Relaxed structures from a DFT study of the etch step *MoCl4 + *Cl → MoCl5(g) (the Mo is an adatom, and takes Cl from the terrace) on Mo(110) with 0.9 Cl per nm² on its terrace

They can include metastable forms and reference structures, such as a clean host or a free molecule. Learned potentials proposed many of the starting structures, and made any amorphous part.

A slab (Cl5Mo65), relaxed in r2SCAN+rVV10 with the first 32 atoms held:
70
Lattice="10.8912 0 0 -3.6304 10.2683 0 0 0 22.5" pbc="T T F"
Mo 0.908 1.284 6
Mo 3.63 1.284 6
Mo 6.353 1.284 6
Mo 9.076 1.284 6
Mo 0 3.851 6
Mo 2.723 3.851 6
Mo 5.446 3.851 6
Mo 8.168 3.851 6
Mo -0.908 6.418 6
Mo 1.815 6.418 6
Mo 4.538 6.418 6
Mo 7.261 6.418 6
Mo -1.815 8.985 6
Mo 0.908 8.985 6
Mo 3.63 8.985 6
Mo 6.353 8.985 6
Mo 0 0 8.223
Mo 2.723 0 8.223
Mo 5.446 0 8.223
Mo 8.168 0 8.223
Mo -0.908 2.567 8.223
Mo 1.815 2.567 8.223
Mo 4.538 2.567 8.223
Mo 7.261 2.567 8.223
Mo -1.815 5.134 8.223
Mo 0.908 5.134 8.223
Mo 3.63 5.134 8.223
Mo 6.353 5.134 8.223
Mo -2.723 7.701 8.223
Mo 0 7.701 8.223
Mo 2.723 7.701 8.223
Mo 5.446 7.701 8.223
Mo 0.914 1.278 10.437
Mo 6.339 1.296 10.447
Mo -0.016 3.837 10.449
Mo 2.703 3.832 10.443
Mo 1.811 6.405 10.45
Mo 4.542 6.433 10.44
Mo -1.808 8.986 10.44
Mo 3.639 1.278 10.476
Mo 9.083 1.287 10.476
Mo 5.457 3.836 10.452
Mo 8.15 3.858 10.453
Mo -0.9 6.412 10.462
Mo 7.245 6.422 10.46
Mo 0.922 8.985 10.466
Mo 3.65 9.006 10.454
Mo 6.358 9 10.454
Mo 3.622 5.099 12.52
Mo 8.115 0.092 12.566
Mo 4.58 2.507 12.648
Mo -0.892 2.595 12.556
Mo 1.778 2.595 12.61
Mo 7.231 2.574 12.595
Mo 6.381 5.137 12.648
Mo 9.029 5.134 12.58
Mo -2.685 7.685 12.562
Mo -0.09 7.693 12.622
Mo 2.762 7.723 12.613
Mo -3.594 10.231 12.609
Mo -0.921 10.218 12.569
Mo 0.945 5.121 12.682
Mo 5.506 7.701 12.684
Mo 1.787 10.252 12.691
Cl 5.782 9.548 14.531
Mo 2.601 6.175 14.561
Cl 3.175 3.484 14.668
Cl 5.168 6.128 14.778
Cl 0.131 6.175 14.843
Cl 2.325 8.704 14.93

A slab (Cl5Mo65), relaxed in r2SCAN+rVV10 with the first 32 atoms held:
70
Lattice="10.8912 0 0 -3.6304 10.2683 0 0 0 22.5" pbc="T T F"
Mo 0.908 1.284 6
Mo 3.63 1.284 6
Mo 6.353 1.284 6
Mo 9.076 1.284 6
Mo 0 3.851 6
Mo 2.723 3.851 6
Mo 5.446 3.851 6
Mo 8.168 3.851 6
Mo -0.908 6.418 6
Mo 1.815 6.418 6
Mo 4.538 6.418 6
Mo 7.261 6.418 6
Mo -1.815 8.985 6
Mo 0.908 8.985 6
Mo 3.63 8.985 6
Mo 6.353 8.985 6
Mo 0 0 8.223
Mo 2.723 0 8.223
Mo 5.446 0 8.223
Mo 8.168 0 8.223
Mo -0.908 2.567 8.223
Mo 1.815 2.567 8.223
Mo 4.538 2.567 8.223
Mo 7.261 2.567 8.223
Mo -1.815 5.134 8.223
Mo 0.908 5.134 8.223
Mo 3.63 5.134 8.223
Mo 6.353 5.134 8.223
Mo -2.723 7.701 8.223
Mo 0 7.701 8.223
Mo 2.723 7.701 8.223
Mo 5.446 7.701 8.223
Mo 0.911 1.274 10.424
Mo -0.023 3.83 10.436
Mo 2.7 3.836 10.434
Mo 5.464 3.843 10.449
Mo 1.83 6.427 10.449
Mo 4.547 6.429 10.432
Mo -1.809 8.982 10.446
Mo 3.625 1.29 10.453
Mo 6.342 1.295 10.456
Mo 9.078 1.277 10.483
Mo 8.15 3.859 10.454
Mo -0.908 6.408 10.462
Mo 7.26 6.414 10.485
Mo 0.916 8.98 10.458
Mo 3.647 8.998 10.462
Mo 6.355 8.994 10.467
Mo 9.977 2.56 12.531
Mo 3.683 5.149 12.517
Mo 5.44 0.032 12.569
Mo 8.094 0.041 12.606
Mo 1.823 2.543 12.612
Mo 4.543 2.541 12.647
Mo 7.234 2.595 12.594
Mo 0.89 5.07 12.596
Mo -2.621 7.667 12.584
Mo -0.012 7.786 12.631
Mo -3.596 10.241 12.611
Mo -0.941 10.265 12.561
Mo 6.418 5.113 12.662
Mo -1.825 5.166 12.698
Mo 2.727 7.673 12.662
Mo 5.427 7.713 12.673
Mo 2.261 5.639 14.547
Cl 5.805 9.479 14.541
Cl 4.986 5.967 14.689
Cl 3.044 3.209 14.799
Cl -0.25 5.035 14.892
Cl 1.479 7.967 14.86

A slab (Cl5Mo65), relaxed in r2SCAN+rVV10 with the first 32 atoms held:
70
Lattice="10.8912 0 0 -3.6304 10.2683 0 0 0 22.5" pbc="T T F"
Mo 0.908 1.284 6
Mo 3.63 1.284 6
Mo 6.353 1.284 6
Mo 9.076 1.284 6
Mo 0 3.851 6
Mo 2.723 3.851 6
Mo 5.446 3.851 6
Mo 8.168 3.851 6
Mo -0.908 6.418 6
Mo 1.815 6.418 6
Mo 4.538 6.418 6
Mo 7.261 6.418 6
Mo -1.815 8.985 6
Mo 0.908 8.985 6
Mo 3.63 8.985 6
Mo 6.353 8.985 6
Mo 0 0 8.223
Mo 2.723 0 8.223
Mo 5.446 0 8.223
Mo 8.168 0 8.223
Mo -0.908 2.567 8.223
Mo 1.815 2.567 8.223
Mo 4.538 2.567 8.223
Mo 7.261 2.567 8.223
Mo -1.815 5.134 8.223
Mo 0.908 5.134 8.223
Mo 3.63 5.134 8.223
Mo 6.353 5.134 8.223
Mo -2.723 7.701 8.223
Mo 0 7.701 8.223
Mo 2.723 7.701 8.223
Mo 5.446 7.701 8.223
Mo 0.899 1.28 10.439
Mo 6.373 1.285 10.45
Mo 9.076 1.294 10.45
Mo -0.909 6.394 10.428
Mo 1.798 6.426 10.448
Mo 4.543 6.43 10.432
Mo 3.63 9 10.435
Mo 3.625 1.269 10.459
Mo 0.014 3.838 10.47
Mo 2.724 3.826 10.457
Mo 5.45 3.867 10.463
Mo 8.165 3.859 10.467
Mo 7.271 6.418 10.454
Mo -1.814 8.975 10.471
Mo 0.912 8.984 10.471
Mo 6.356 8.99 10.452
Mo 2.635 0.053 12.597
Mo 7.319 2.503 12.628
Mo 4.56 2.564 12.595
Mo 9.986 2.557 12.584
Mo -1.807 5.133 12.585
Mo 0.852 5.221 12.603
Mo 3.628 5.157 12.579
Mo -2.721 7.697 12.563
Mo -0.022 7.692 12.612
Mo 2.758 7.687 12.616
Mo 5.442 7.716 12.551
Mo 4.548 10.243 12.586
Mo 7.251 10.26 12.58
Mo 1.823 2.536 12.735
Mo 6.388 5.153 12.693
Mo 1.873 10.188 12.651
Cl 0.274 9.339 14.519
Mo 4.105 3.915 14.619
Cl 5.794 1.989 14.732
Cl 2.502 5.975 14.702
Cl 2.123 2.62 15.217
Cl 6.034 5.299 15.168

A slab (Cl5Mo65), relaxed in r2SCAN+rVV10 with the first 32 atoms held:
70
Lattice="10.8912 0 0 -3.6304 10.2683 0 0 0 22.5" pbc="T T F"
Mo 0.908 1.284 6
Mo 3.63 1.284 6
Mo 6.353 1.284 6
Mo 9.076 1.284 6
Mo 0 3.851 6
Mo 2.723 3.851 6
Mo 5.446 3.851 6
Mo 8.168 3.851 6
Mo -0.908 6.418 6
Mo 1.815 6.418 6
Mo 4.538 6.418 6
Mo 7.261 6.418 6
Mo -1.815 8.985 6
Mo 0.908 8.985 6
Mo 3.63 8.985 6
Mo 6.353 8.985 6
Mo 0 0 8.223
Mo 2.723 0 8.223
Mo 5.446 0 8.223
Mo 8.168 0 8.223
Mo -0.908 2.567 8.223
Mo 1.815 2.567 8.223
Mo 4.538 2.567 8.223
Mo 7.261 2.567 8.223
Mo -1.815 5.134 8.223
Mo 0.908 5.134 8.223
Mo 3.63 5.134 8.223
Mo 6.353 5.134 8.223
Mo -2.723 7.701 8.223
Mo 0 7.701 8.223
Mo 2.723 7.701 8.223
Mo 5.446 7.701 8.223
Mo 0.889 1.259 10.435
Mo 9.058 1.273 10.442
Mo 2.711 3.868 10.438
Mo 8.194 3.856 10.426
Mo 4.564 6.447 10.43
Mo 0.902 8.963 10.419
Mo 6.335 9.005 10.423
Mo 3.63 1.274 10.475
Mo 6.346 1.289 10.457
Mo 0.003 3.837 10.476
Mo 5.45 3.863 10.462
Mo -0.89 6.401 10.45
Mo 1.84 6.412 10.466
Mo 7.261 6.43 10.45
Mo -1.823 8.985 10.462
Mo 3.613 8.992 10.469
Mo -2.684 7.69 12.541
Mo 5.433 0.012 12.637
Mo 10.841 0.063 12.598
Mo 7.221 2.555 12.604
Mo 9.921 2.597 12.615
Mo 6.467 5.108 12.599
Mo 8.997 5.191 12.62
Mo -0.009 7.701 12.582
Mo 5.411 7.744 12.585
Mo 2.628 7.76 12.594
Mo -0.841 10.182 12.614
Mo 4.611 10.218 12.594
Mo 1.829 2.499 12.651
Mo 4.474 2.626 12.673
Mo 3.67 5.171 12.663
Mo 0.909 5.111 12.769
Cl 1.417 0.691 14.535
Cl 5.85 1.638 14.54
Mo 2.563 4.025 14.451
Cl 5.285 6.159 14.512
Cl -0.756 4.252 14.584
Cl 2.489 4.283 16.738
